Relaxed surfaces of NbZr3As4 (Pm-3m)

Miller indices refer to the conventional cell with roughly a = 5.4 Å. A slab's termination, or an adsorbate's site, needn't be the most stable one. Unless it was free, the lattice is the bulk crystal's, which may come from another functional.

A (100) slab (16 As, 4 Nb and 12 Zr atoms), relaxed in r2SCAN with the first 16 atoms held:
32
Lattice="7.6767 0 0 0 7.6767 0 0 0 23.1423" pbc="T T F"
Nb 0 0 10.214
Zr 3.838 0 10.214
As 1.919 1.919 10.214
As 5.758 1.919 10.214
Zr 0 3.838 10.214
Nb 3.838 3.838 10.214
As 1.919 5.758 10.214
As 5.758 5.758 10.214
As 0 0 12.928
As 3.838 0 12.928
Zr 1.919 1.919 12.928
Zr 5.758 1.919 12.928
As 0 3.838 12.928
As 3.838 3.838 12.928
Zr 1.919 5.758 12.928
Zr 5.758 5.758 12.928
As 0 0 7.349
As 3.838 0 7.317
As 0 3.838 7.317
As 3.838 3.838 7.349
Zr 1.919 1.919 7.678
Zr 5.758 1.919 7.678
Zr 1.919 5.758 7.678
Zr 5.758 5.758 7.678
Nb 0 0 15.412
Nb 3.838 3.838 15.412
Zr 3.838 0 15.481
Zr 0 3.838 15.481
As 1.919 1.919 15.807
As 5.758 1.919 15.807
As 1.919 5.758 15.807
As 5.758 5.758 15.807

A (310) slab (48 As, 12 Nb and 36 Zr atoms), relaxed in r2SCAN with the first 32 atoms held:
96
Lattice="10.8565 0 0 0 17.1656 0 0 0 24.4411" pbc="T T F"
Zr 0 1.717 10.933
As 2.714 1.717 10.933
Zr 5.428 1.717 10.933
As 8.142 1.717 10.933
Nb 0 10.299 10.933
As 2.714 10.299 10.933
Nb 5.428 10.299 10.933
As 8.142 10.299 10.933
As 0 4.291 11.791
Zr 2.714 4.291 11.791
As 5.428 4.291 11.791
Zr 8.142 4.291 11.791
As 0 12.874 11.791
Zr 2.714 12.874 11.791
As 5.428 12.874 11.791
Zr 8.142 12.874 11.791
Zr 0 6.866 12.65
As 2.714 6.866 12.65
Zr 5.428 6.866 12.65
As 8.142 6.866 12.65
Nb 0 15.449 12.65
As 2.714 15.449 12.65
Nb 5.428 15.449 12.65
As 8.142 15.449 12.65
As 0 0.858 13.508
Zr 2.714 0.858 13.508
As 5.428 0.858 13.508
Zr 8.142 0.858 13.508
As 0 9.441 13.508
Zr 2.714 9.441 13.508
As 5.428 9.441 13.508
Zr 8.142 9.441 13.508
As 2.714 0.116 7.439
As 8.142 0.116 7.439
As 2.714 8.603 7.366
As 8.142 8.603 7.366
Zr 0 8.779 7.774
Zr 5.428 8.779 7.774
Nb 0 0.386 8.019
Nb 5.428 0.386 8.019
As 0 2.843 8.198
As 5.428 2.843 8.198
As 0 11.273 8.216
As 5.428 11.273 8.216
Zr 2.714 11.12 8.54
Zr 8.142 11.12 8.54
Zr 2.714 2.608 8.559
Zr 8.142 2.608 8.559
As 2.714 5.215 9.077
As 8.142 5.215 9.077
As 2.714 13.75 9.058
As 8.142 13.75 9.058
Nb 0 5.045 9.44
Nb 5.428 5.045 9.44
Zr 0 13.641 9.394
Zr 5.428 13.641 9.394
Zr 2.714 16.254 9.98
Zr 8.142 16.254 9.98
As 0 7.703 10.087
Zr 2.714 7.674 10.052
As 5.428 7.703 10.087
Zr 8.142 7.674 10.052
As 0 16.245 10.138
As 5.428 16.245 10.138
As 2.714 3.432 14.34
As 8.142 3.432 14.34
As 2.714 12.037 14.357
As 8.142 12.037 14.357
Zr 0 12.104 14.413
Zr 5.428 12.104 14.413
Nb 0 3.571 14.584
Nb 5.428 3.571 14.584
Zr 2.714 6.044 15.049
Zr 8.142 6.044 15.049
Zr 2.714 14.682 15.056
Zr 8.142 14.682 15.056
As 0 6.009 15.406
As 5.428 6.009 15.406
As 0 14.588 15.368
As 5.428 14.588 15.368
Nb 0 8.579 15.812
Nb 5.428 8.579 15.812
Zr 0 0.058 15.91
Zr 5.428 0.058 15.91
As 2.714 8.385 16.235
As 8.142 8.385 16.235
As 2.714 17.054 16.246
As 8.142 17.054 16.246
Zr 2.714 2.393 16.687
Zr 8.142 2.393 16.687
Zr 2.714 10.861 16.651
Zr 8.142 10.861 16.651
As 0 11.007 17.044
As 5.428 11.007 17.044
As 0 2.585 17.118
As 5.428 2.585 17.118
